Relaxed structures from a DFT study of these cases:
- Ti on Ga's site with added H near the interface of amorphous Al2O3 on amorphous InGaZnO4
- Ti on Ga's site near the interface of amorphous Al2O3 on amorphous InGaZnO4

They can include metastable forms and reference structures, such as a clean host or a free molecule. Learned potentials proposed many of the starting structures, and made any amorphous part.

A periodic cell (Al52Ga19HIn20O158TiZn20, charge +2), relaxed in r2SCAN:
271
Lattice="11 0 0 0 11 0 0 0 25.6374" pbc="T T T"
O 7.57 9.476 0.243
Ga 8.302 3.747 0.306
O 0.274 9.916 0.265
In 2.587 3.962 0.471
Zn 6.928 0.249 0.646
Zn 3.543 0.539 0.656
O 5.712 7.195 0.682
Ga 5.707 5.306 1.063
O 8.972 5.323 1.108
In 10.94 6.141 1.139
In 3.58 7.504 1.079
In 9.406 9.083 1.06
O 5.867 3.227 1.175
O 1.387 7.713 1.16
O 3.853 5.377 1.342
O 3.098 2.213 1.615
O 9.095 2.654 1.604
Zn 0 2.902 1.625
O 3.346 9.825 1.601
O 0.435 0.978 1.758
Zn 1.472 9.639 1.841
O 0.923 4.492 2.187
O 5.857 0.278 2.364
O 8.82 10.58 2.502
Ga 5.823 2.112 2.564
O 9.65 7.551 2.576
O 6.411 5.556 2.865
Zn 8.473 5.803 2.96
Ga 10.384 0.315 3.088
O 4.295 7.708 3.094
Ga 2.87 2.045 3.399
Zn 8.856 2.881 3.487
O 0.426 9.744 3.532
In 4.324 9.887 3.457
O 7.167 2.095 3.842
O 1.053 6.73 3.805
O 4.616 2.7 3.88
Zn 4.982 4.698 3.931
Ga 1.344 4.879 3.957
Ga 10.764 8.013 3.978
In 7.403 10.906 4.132
O 3.008 0.405 4.171
In 6.05 7.308 4.246
O 9.376 4.535 4.271
Zn 2.89 7.133 4.29
O 1.666 3.005 4.359
O 10.104 1.461 4.506
O 6.053 9.37 4.474
O 3.209 5.192 4.566
O 7.928 6.859 5.016
Zn 1.678 10.298 4.983
O 2.94 8.855 5.14
Ga 5.752 2.427 5.47
O 6.173 4.244 5.526
O 8.772 10.04 5.532
Zn 0.106 2.929 5.613
O 10.646 8.102 5.839
O 6.609 0.897 5.946
O 0.846 4.854 5.896
In 8.281 4.926 5.968
O 5.059 6.832 6.089
In 2.79 3.999 6.319
In 9.74 0.58 6.512
O 4.176 2.365 6.6
In 8.546 8.197 6.585
O 0.802 10.717 6.689
Zn 0.215 6.385 6.758
In 3.909 8.317 6.906
Zn 2.741 0.927 7.038
O 9.684 2.686 7.013
O 1.489 2.495 7.147
Zn 5.686 5.41 7.286
Ga 0.476 9.022 7.333
O 4.128 10.42 7.273
O 9.366 6.28 7.398
O 1.71 7.675 7.598
In 6.385 10.827 7.662
O 7.39 4.435 7.814
O 6.946 8.787 7.778
O 3.973 4.548 8.025
O 8.431 0.42 8.174
In 8.066 2.564 8.547
Ga 4.401 2.66 8.546
O 10.068 9.003 8.539
O 6.065 1.866 8.675
In 0.212 3.097 8.745
O 4.151 8.336 9.015
O 3.303 1.155 9.056
Zn 8.495 5.503 9.055
Ga 3.923 10.262 9.161
O 5.84 6.117 9.274
O 10.92 1.13 9.404
Zn 2.138 7.654 9.528
O 9.428 3.825 9.658
In 6.272 8.139 9.66
Ga 4.335 5.244 9.811
O 5.708 10.381 9.78
O 2.15 9.785 9.861
Zn 1.614 0.673 10.012
O 1.659 3.939 9.981
In 9.377 10.964 10.036
Ga 9.945 7.904 10.072
O 8.267 7.078 10.21
O 4.438 3.448 10.331
O 0.439 6.91 10.341
Zn 6.118 1.225 10.579
O 8.052 1.518 10.584
O 3.166 6.413 10.682
H 2.548 9.619 10.828
Ga 2.831 3.056 11.23
O 9.771 9.354 11.258
In 1.05 5.297 11.589
O 2.165 1.423 11.677
In 9.159 2.826 11.768
O 5.829 8.543 11.946
O 3.33 9.334 11.943
Zn 7.571 6.287 12.008
Ti 4.245 7.355 11.988
O 5.185 1.221 12.227
O 5.487 6.073 12.249
O 10.957 3.604 12.274
O 8.128 4.54 12.396
O 2.781 4.323 12.527
Zn 4.968 10.339 12.462
O 10.109 1 12.695
Ga 0.92 1.26 13.021
Ga 9.781 8.968 13.08
O 8.278 7.793 13.175
O 0.528 8.258 13.409
Ga 2.199 9.144 13.389
Zn 4.339 4.827 13.455
O 3.325 7.29 13.486
O 0.439 5.626 13.6
Ga 5.934 2.01 13.682
O 7.79 2.163 13.705
Ga 6.672 8.437 13.782
O 1.514 10.777 13.949
O 5.874 3.815 13.997
Al 0.05 3.979 14.089
Al 7.743 4.062 14.054
O 6.225 10.193 14.074
O 0.979 2.488 14.33
O 9.491 9.94 14.583
Al 0.581 6.958 14.656
In 9.315 1.069 14.777
O 9.412 3.748 14.839
O 7.468 5.596 15.014
O 3.088 9.192 15.075
O 5.716 7.619 15.227
O 5.321 1.451 15.371
O 4.134 5.692 15.353
Al 3.655 7.491 15.373
O 10.175 7.243 15.643
O 1.969 6.754 15.669
Al 1.967 10.44 15.701
Al 6.179 10.932 15.688
O 3.078 3.405 15.81
Al 5.839 5.695 15.825
O 0.662 4.271 16.018
Al 1.409 2.517 16.075
Al 2.447 5.043 16.076
Al 8.602 6.504 16.092
Al 9.816 8.992 16.071
O 7.829 0.303 16.213
O 2.276 1.014 16.313
O 8.162 8.282 16.338
Al 4.597 2.764 16.412
O 0.462 9.669 16.371
O 10.539 1.865 16.467
Al 9.799 3.553 16.67
O 5.756 4.104 16.764
O 5.503 9.753 16.797
Al 6.506 8.239 16.941
O 8.071 2.784 17.24
O 8.914 5.124 17.186
O 6.676 6.41 17.345
O 3.937 7.659 17.296
Al 7.28 4.291 17.635
O 2.718 10.149 17.655
Al 7.898 1.13 17.779
O 2.499 5.218 17.843
O 4.301 1.949 17.932
Al 4.179 9.305 17.87
Al 2.636 1.069 18.149
O 1.537 2.595 18.05
Al 0.969 9.582 18.088
Al 2.722 6.868 18.36
O 10.315 3.511 18.492
O 6.478 0.522 18.643
Al 10.884 1.788 18.641
O 1.368 7.948 18.564
O 10.178 9.096 18.557
Al 1.153 4.305 18.661
O 6.731 8.503 18.718
O 0.883 0.211 18.825
O 9.325 0.804 18.757
O 0.115 5.746 18.898
Al 7.199 6.788 19.149
Al 9.454 5.045 19.214
O 7.46 4.742 19.332
O 8.938 6.835 19.312
Al 10.689 7.438 19.279
Al 5.12 1.515 19.474
O 4.539 9.342 19.643
Al 9.469 10.296 19.664
Al 6.374 9.969 19.803
O 3.34 0.885 19.88
O 3.455 6.736 19.96
O 5.946 6.391 20.35
O 0.447 1.921 20.441
O 1.883 4.242 20.353
O 5.99 2.803 20.457
O 7.985 10.173 20.52
Al 0.968 0.203 20.719
Al 6.151 4.625 20.791
Al 4.84 7.761 20.757
O 5.565 0.353 20.884
O 9.764 4.716 20.945
O 2.062 9.762 20.856
O 0.099 7.482 21.009
Al 3.751 10.476 20.953
Al 2.947 5.474 21.078
O 10.442 10.369 21.086
Al 1.297 2.996 21.482
O 6.193 8.779 21.472
O 4.383 4.58 21.647
Al 6.602 1.658 21.819
Al 0.051 5.786 21.817
Al 1.657 8.175 21.78
O 3.606 8.239 22.021
Al 7.588 9.612 22.147
O 1.817 6.282 22.168
O 8.268 2.341 22.254
O 7.188 4.857 22.305
Al 8.871 4.19 22.391
O 0.99 0.482 22.534
O 2.693 2.458 22.507
O 0.428 3.971 22.637
O 3.862 10.932 22.764
Al 4.149 3.367 22.915
Al 10.605 10.245 22.874
O 6.99 0.103 23.018
O 9.06 9.08 23.002
O 5.613 2.392 23.131
O 9.79 5.937 23.106
Al 2.463 0.854 23.306
O 0.765 8.865 23.288
O 5.027 6.446 23.64
Al 4.141 7.914 23.647
Al 6.583 5.764 23.709
Al 5.347 10.832 23.739
Al 9.281 7.464 23.767
Al 8.704 1.716 23.872
O 10 0.529 24.203
O 9.313 3.539 24.216
O 7.583 7.168 24.204
Al 0.099 3.935 24.329
O 5.356 9.13 24.265
O 4.074 3.488 24.684
O 2.826 8.05 24.787
O 2.138 0.524 24.966
Al 5.72 2.649 25.017
Al 1.045 8.403 25.021
O 6.703 4.612 25.1
O 5.197 0.813 25.235
O 7.505 1.951 25.185
O 1.002 5.149 25.212
O 10.267 7.666 25.243
Al 6.555 8.221 25.206
O 0.591 2.581 25.351
Al 0.438 0.747 25.505

A periodic cell (Al52Ga19HIn20O158TiZn20, charge +2), relaxed in r2SCAN:
271
Lattice="11 0 0 0 11 0 0 0 25.6374" pbc="T T T"
Ga 8.295 3.729 0.318
O 7.583 9.476 0.251
O 0.275 9.915 0.268
In 2.587 3.959 0.485
Zn 6.917 0.244 0.638
Zn 3.551 0.536 0.655
O 5.707 7.192 0.667
Ga 5.712 5.305 1.067
O 8.978 5.309 1.087
In 10.948 6.131 1.131
In 3.579 7.502 1.091
In 9.416 9.08 1.084
O 5.893 3.224 1.18
O 1.391 7.712 1.156
O 3.859 5.375 1.351
O 3.106 2.206 1.607
O 9.086 2.64 1.622
Zn 10.993 2.888 1.644
O 3.365 9.813 1.59
O 0.432 0.964 1.775
Zn 1.491 9.646 1.835
O 0.931 4.479 2.175
O 5.864 0.273 2.341
Ga 5.857 2.096 2.566
O 9.682 7.518 2.564
O 8.855 10.536 2.572
O 6.425 5.561 2.861
Zn 8.481 5.774 2.941
Ga 10.418 0.295 3.139
O 4.325 7.712 3.101
Ga 2.904 2.032 3.396
In 4.376 9.889 3.436
Zn 8.886 2.838 3.523
O 0.469 9.719 3.536
O 1.117 6.701 3.786
O 7.184 2.063 3.86
O 4.644 2.688 3.869
Zn 5 4.689 3.928
Ga 1.379 4.847 3.949
Ga 10.82 7.972 3.949
O 3.047 0.388 4.158
In 7.478 10.91 4.223
O 1.672 2.973 4.329
O 9.354 4.528 4.261
Zn 2.941 7.117 4.329
In 6.079 7.32 4.257
O 6.097 9.388 4.476
O 10.107 1.421 4.561
O 3.228 5.165 4.575
O 7.945 6.883 5.036
Zn 1.727 10.276 4.974
O 2.994 8.845 5.167
Ga 5.769 2.411 5.474
O 6.172 4.234 5.518
Zn 0.139 2.85 5.609
O 8.818 10.062 5.659
O 10.687 8.048 5.795
O 0.852 4.798 5.878
In 8.247 4.935 5.947
O 6.677 0.925 6.012
O 5.066 6.809 6.08
In 2.812 4.003 6.352
O 4.184 2.337 6.572
In 8.597 8.193 6.633
In 9.819 0.52 6.727
Zn 0.2 6.327 6.712
O 0.884 10.668 6.709
In 3.981 8.312 6.931
Zn 2.79 0.904 7.025
O 1.513 2.465 7.143
O 9.717 2.639 7.059
Zn 5.638 5.367 7.301
Ga 0.554 8.943 7.271
O 4.19 10.404 7.316
O 9.366 6.231 7.376
O 1.779 7.595 7.55
In 6.434 10.839 7.723
O 7.387 4.394 7.796
O 6.919 8.787 7.759
O 3.985 4.511 8.066
O 8.446 0.395 8.366
O 10.088 8.873 8.387
In 8.056 2.551 8.543
Ga 4.396 2.694 8.529
O 6.041 1.857 8.671
In 0.207 3.098 8.713
Zn 8.458 5.514 9.019
O 3.324 1.161 9.061
O 4.166 8.324 9.073
O 5.908 6.116 9.202
Ga 3.939 10.257 9.192
O 10.899 1.098 9.312
Zn 2.162 7.528 9.457
In 6.295 8.141 9.638
O 9.432 3.859 9.652
O 2.118 9.783 9.786
Zn 1.606 0.691 9.923
O 5.693 10.376 9.896
O 1.633 3.9 9.988
Ga 9.961 7.935 9.993
Ga 4.619 5.245 10.152
O 8.276 7.107 10.179
O 0.434 6.914 10.325
In 9.391 0.192 10.385
O 4.489 3.394 10.383
Zn 6.018 1.329 10.585
O 7.939 1.695 10.645
O 3.133 6.372 10.692
H 2.433 9.587 10.727
Ga 2.828 3.036 11.2
O 9.772 9.344 11.224
O 2.143 1.399 11.628
In 1.068 5.297 11.564
In 9.126 3.009 11.71
O 5.389 5.914 11.902
Zn 7.532 6.359 11.939
Ti 4.171 7.4 11.942
O 3.328 9.291 11.934
O 5.835 8.438 12.02
O 5.16 1.198 12.271
O 10.959 3.6 12.286
O 10.079 0.974 12.434
O 8.111 4.649 12.434
Zn 5.036 10.301 12.401
O 2.755 4.269 12.537
Ga 0.863 1.28 12.927
Ga 9.777 8.945 13.037
O 8.275 7.795 13.183
Ga 2.155 9.217 13.345
Zn 4.31 4.831 13.44
O 0.533 8.264 13.383
O 3.416 7.2 13.48
O 0.427 5.635 13.573
Ga 5.939 2.017 13.685
O 7.804 2.195 13.715
Ga 6.685 8.439 13.836
O 1.458 10.815 13.92
O 5.864 3.832 13.967
Al 0.026 3.997 14.095
Al 7.721 4.102 14.066
O 6.244 10.198 14.081
O 0.803 2.404 14.333
O 9.497 9.984 14.515
Al 0.573 6.964 14.631
In 9.307 1.104 14.775
O 9.384 3.796 14.852
O 7.431 5.623 15.027
O 3.035 9.179 15.019
O 5.69 7.623 15.245
O 5.334 1.467 15.38
O 4.122 5.681 15.366
Al 3.64 7.49 15.365
O 1.958 6.75 15.64
O 10.157 7.267 15.604
Al 1.933 10.444 15.681
Al 6.181 10.941 15.694
O 3.051 3.389 15.769
Al 5.815 5.712 15.857
O 0.661 4.27 15.967
Al 9.789 9.021 16.009
Al 1.371 2.51 16.057
Al 2.435 5.037 16.058
Al 8.594 6.516 16.08
O 7.839 0.302 16.216
O 2.246 1.016 16.294
O 8.139 8.302 16.298
Al 4.576 2.771 16.404
O 0.424 9.687 16.356
O 10.499 1.877 16.485
Al 9.76 3.563 16.679
O 5.737 4.112 16.771
O 5.484 9.76 16.792
Al 6.494 8.251 16.951
O 8.05 2.796 17.242
O 8.896 5.143 17.184
O 3.912 7.667 17.282
O 6.658 6.425 17.362
Al 7.261 4.305 17.646
O 2.693 10.147 17.619
Al 7.891 1.139 17.783
O 2.479 5.219 17.824
O 4.275 1.956 17.921
Al 4.156 9.313 17.865
O 1.516 2.605 18.03
Al 2.612 1.073 18.137
Al 0.941 9.588 18.076
Al 2.705 6.869 18.354
O 10.3 3.526 18.488
O 1.353 7.954 18.543
O 6.462 0.532 18.63
Al 10.869 1.798 18.644
O 10.172 9.108 18.578
Al 1.143 4.311 18.667
O 6.736 8.52 18.716
O 0.875 0.222 18.812
O 9.312 0.818 18.767
O 0.107 5.755 18.893
Al 9.445 5.058 19.225
Al 7.193 6.803 19.161
O 7.457 4.753 19.338
O 8.931 6.846 19.318
Al 10.683 7.449 19.284
Al 5.103 1.523 19.466
O 4.525 9.345 19.632
Al 9.458 10.308 19.674
Al 6.362 9.978 19.805
O 3.323 0.884 19.865
O 3.441 6.737 19.951
O 5.934 6.397 20.348
O 0.446 1.93 20.433
O 5.982 2.808 20.446
O 1.878 4.244 20.35
O 7.971 10.191 20.522
Al 0.964 0.209 20.715
Al 6.142 4.63 20.797
Al 4.827 7.766 20.757
O 2.053 9.764 20.847
O 5.548 0.361 20.872
O 9.764 4.72 20.948
Al 3.741 10.482 20.949
O 0.1 7.484 21.01
Al 2.941 5.478 21.078
O 10.435 10.384 21.09
Al 1.293 2.997 21.486
O 6.184 8.788 21.457
O 4.376 4.581 21.641
Al 6.595 1.664 21.816
Al 0.048 5.79 21.827
Al 1.653 8.181 21.785
O 3.599 8.244 22.02
Al 7.58 9.615 22.147
O 8.264 2.343 22.249
O 1.815 6.284 22.17
O 7.185 4.863 22.302
Al 8.868 4.196 22.396
O 0.991 0.494 22.527
O 2.693 2.465 22.507
O 0.425 3.973 22.64
O 3.855 10.935 22.758
Al 4.145 3.377 22.921
Al 10.602 10.253 22.878
O 6.976 0.105 23.006
O 9.054 9.082 22.996
O 5.612 2.405 23.125
O 9.782 5.944 23.105
Al 2.46 0.861 23.31
O 0.764 8.874 23.288
O 5.024 6.444 23.614
Al 4.141 7.913 23.648
Al 6.58 5.766 23.711
Al 5.34 10.832 23.735
Al 9.276 7.47 23.772
Al 8.71 1.723 23.868
O 10 0.529 24.199
O 9.312 3.537 24.212
O 7.579 7.172 24.203
Al 0.098 3.925 24.335
O 5.361 9.13 24.26
O 4.073 3.491 24.689
O 2.827 8.047 24.785
O 2.135 0.524 24.967
Al 5.723 2.656 25.016
Al 1.046 8.403 25.023
O 6.697 4.609 25.095
O 5.195 0.819 25.221
O 7.507 1.948 25.179
O 1.009 5.143 25.204
O 10.268 7.669 25.242
Al 6.561 8.228 25.211
O 0.578 2.572 25.361
Al 0.437 0.743 25.518

A periodic cell (Al52Ga19HIn20O158TiZn20, charge +2), relaxed in r2SCAN:
271
Lattice="11 0 0 0 11 0 0 0 25.6374" pbc="T T T"
O 7.575 9.497 0.225
O 0.286 9.936 0.24
Ga 8.31 3.765 0.304
In 2.585 3.961 0.493
Zn 6.967 0.273 0.695
Zn 3.562 0.557 0.68
O 5.707 7.2 0.659
In 9.417 9.116 1.035
Ga 5.701 5.312 1.059
O 8.979 5.338 1.097
In 3.581 7.523 1.082
O 1.4 7.74 1.145
O 5.858 3.247 1.169
In 10.954 6.162 1.155
O 3.849 5.391 1.343
O 9.094 2.672 1.602
Zn 10.996 2.917 1.633
O 3.337 9.856 1.631
O 0.424 0.993 1.748
O 3.101 2.214 1.658
Zn 1.462 9.667 1.839
O 0.933 4.495 2.181
O 5.828 0.316 2.373
O 8.777 10.646 2.438
O 9.635 7.573 2.52
Ga 5.771 2.15 2.57
O 6.39 5.573 2.857
Zn 8.445 5.848 2.935
Ga 10.348 0.343 3.07
O 4.271 7.729 3.092
Ga 2.828 2.04 3.446
Zn 8.83 2.918 3.48
O 0.38 9.765 3.489
In 4.248 9.912 3.522
O 1.027 6.736 3.725
O 7.133 2.155 3.836
O 4.577 2.726 3.896
Zn 4.946 4.732 3.915
Ga 1.322 4.899 3.968
Ga 10.72 8.015 3.951
In 7.341 10.957 4.093
O 2.915 0.412 4.263
O 9.368 4.569 4.259
Zn 2.846 7.149 4.263
In 6.012 7.348 4.251
O 1.63 3.04 4.37
O 10.094 1.508 4.485
O 6.008 9.412 4.48
O 3.188 5.222 4.58
O 7.912 6.92 4.944
Zn 1.558 10.201 5.026
O 2.914 8.849 5.146
O 8.744 10.104 5.426
Ga 5.722 2.476 5.476
O 6.141 4.3 5.528
Zn 0.094 2.991 5.62
O 10.635 8.172 5.757
O 6.562 0.933 5.928
O 0.83 4.929 5.921
In 8.256 5.027 5.925
O 5.037 6.86 6.097
In 9.745 0.57 6.444
In 2.785 4.079 6.372
In 8.618 8.282 6.501
O 4.159 2.397 6.606
Zn 0.233 6.566 6.696
O 0.802 10.783 6.729
In 3.843 8.286 6.935
Zn 2.763 0.941 6.985
O 1.519 2.535 7.144
O 9.735 2.648 7.065
Zn 5.628 5.377 7.261
O 9.333 6.372 7.345
O 4.12 10.389 7.284
O 1.689 7.693 7.633
In 6.313 10.857 7.632
O 7.027 8.864 7.749
O 7.447 4.396 7.767
Ga 0.799 9.335 7.888
O 8.395 0.47 8.097
O 3.974 4.547 8.1
In 8.078 2.588 8.537
Ga 4.351 2.694 8.572
O 10.07 9.139 8.575
O 6.039 1.922 8.683
In 0.218 3.03 8.692
Zn 8.46 5.58 8.951
O 3.282 1.151 9.066
O 5.93 6.128 9.119
O 4.149 8.323 9.078
Ga 3.827 10.222 9.177
O 1.907 9.767 9.383
O 10.918 1.175 9.583
Zn 2.123 7.509 9.567
In 6.285 8.159 9.565
O 9.588 4.058 9.702
O 5.656 10.383 9.779
In 9.346 10.931 9.891
Ga 9.851 7.984 10.036
Zn 1.639 0.572 10.093
O 1.497 3.998 10.055
Ga 4.604 5.276 10.053
O 8.222 7.11 10.183
O 0.278 6.901 10.274
O 4.367 3.447 10.408
Zn 6.055 1.234 10.527
O 8.041 1.535 10.509
O 3.2 6.388 10.682
Ga 2.698 3.171 11.209
In 0.048 5.073 11.193
O 9.691 9.4 11.251
O 2.141 1.49 11.687
O 5.475 5.936 11.814
In 9.034 2.587 11.944
Zn 7.5 6.253 11.912
Ti 4.193 7.48 11.859
O 3.366 9.313 11.881
O 5.881 8.472 11.96
O 5.258 1.177 12.238
O 10.853 3.391 12.34
O 8.273 4.569 12.399
Zn 5.041 10.296 12.424
O 2.92 4.231 12.718
O 10.095 0.877 12.826
H 2.155 4.8 12.942
Ga 0.902 1.275 13.024
Ga 9.774 8.955 13.041
O 8.304 7.731 13.151
O 0.566 8.246 13.289
Ga 2.183 9.233 13.285
Zn 4.544 5.018 13.395
O 0.555 5.509 13.377
O 3.576 7.174 13.446
Ga 5.945 2.023 13.678
O 7.825 2.155 13.753
Ga 6.716 8.41 13.777
O 5.953 3.836 13.907
O 1.514 10.795 13.955
Al 0.065 3.951 14.12
Al 7.789 4.098 14.053
O 6.28 10.17 14.071
O 1.044 2.498 14.327
Al 0.647 6.876 14.446
O 9.501 9.848 14.594
In 9.346 0.967 14.857
O 9.431 3.811 14.862
O 7.473 5.595 15.026
O 3.087 9.147 14.97
O 5.786 7.613 15.244
Al 3.697 7.471 15.33
O 5.357 1.453 15.365
O 4.2 5.674 15.374
O 2.01 6.691 15.495
O 10.251 7.149 15.473
Al 2.008 10.397 15.698
Al 6.198 10.915 15.678
O 3.113 3.388 15.834
Al 5.875 5.71 15.898
O 0.698 4.278 15.972
Al 8.707 6.433 16.019
Al 9.911 8.876 16.018
Al 1.453 2.509 16.073
Al 2.492 5.032 16.055
O 7.842 0.272 16.235
O 2.287 0.986 16.307
O 10.56 1.862 16.443
Al 4.628 2.749 16.428
O 8.283 8.173 16.385
O 0.503 9.612 16.368
Al 9.804 3.534 16.683
O 5.802 4.076 16.762
O 5.55 9.721 16.788
Al 6.603 8.226 16.95
O 8.101 2.763 17.247
O 8.931 5.115 17.191
O 3.916 7.649 17.254
O 6.647 6.401 17.405
O 2.753 10.116 17.617
Al 7.309 4.271 17.659
Al 7.919 1.112 17.8
O 2.502 5.229 17.816
O 4.321 1.923 17.934
Al 4.219 9.276 17.858
O 1.558 2.591 18.036
Al 2.655 1.045 18.146
Al 0.998 9.562 18.098
Al 2.754 6.861 18.369
O 10.34 3.5 18.488
O 6.497 0.511 18.649
O 1.395 7.926 18.567
O 10.226 9.083 18.595
Al 10.919 1.78 18.66
Al 1.177 4.304 18.661
O 6.8 8.514 18.721
O 0.928 0.207 18.81
O 9.363 0.79 18.752
O 0.13 5.735 18.895
Al 9.477 5.034 19.243
Al 7.231 6.788 19.165
O 8.965 6.818 19.348
Al 10.713 7.426 19.302
O 7.5 4.714 19.35
Al 5.133 1.494 19.486
O 4.572 9.316 19.629
Al 9.495 10.286 19.678
Al 6.403 9.959 19.815
O 3.357 0.854 19.877
O 3.495 6.72 19.957
O 1.912 4.24 20.346
O 0.485 1.917 20.438
O 5.978 6.38 20.355
O 6.005 2.788 20.458
O 8.01 10.195 20.535
Al 1.007 0.198 20.722
Al 6.173 4.612 20.801
Al 4.874 7.748 20.766
O 2.08 9.745 20.84
O 5.579 0.335 20.887
O 9.804 4.691 20.962
O 0.127 7.465 21.023
Al 3.776 10.444 20.965
Al 2.977 5.468 21.083
O 10.474 10.378 21.09
Al 1.326 2.997 21.487
O 6.231 8.772 21.458
O 4.408 4.569 21.644
Al 6.616 1.649 21.83
Al 0.085 5.776 21.842
Al 1.679 8.175 21.788
O 3.638 8.264 22.009
O 1.859 6.287 22.172
Al 7.609 9.619 22.159
O 8.28 2.341 22.256
O 7.207 4.857 22.307
Al 8.882 4.189 22.401
O 1.027 0.481 22.532
O 2.723 2.454 22.496
O 0.485 3.989 22.648
O 3.884 10.931 22.771
Al 4.165 3.37 22.926
Al 10.631 10.255 22.879
O 7 0.106 23.021
O 9.085 9.086 23.001
O 5.627 2.393 23.136
O 9.808 5.938 23.109
Al 2.493 0.86 23.314
O 0.791 8.872 23.282
O 5.041 6.452 23.594
Al 4.16 7.922 23.642
Al 6.596 5.772 23.706
Al 9.297 7.467 23.768
Al 5.364 10.84 23.761
Al 8.721 1.728 23.878
O 10.023 0.547 24.191
O 9.335 3.546 24.206
O 7.596 7.178 24.198
Al 0.118 3.958 24.336
O 5.375 9.132 24.255
O 4.076 3.488 24.692
O 2.845 8.063 24.778
O 2.162 0.55 24.975
Al 5.729 2.652 25.024
Al 1.06 8.413 25.019
O 6.71 4.622 25.094
O 5.214 0.821 25.249
O 7.519 1.967 25.186
O 1.014 5.174 25.218
O 10.285 7.68 25.233
Al 6.57 8.232 25.206
O 0.611 2.602 25.352
Al 0.458 0.768 25.505
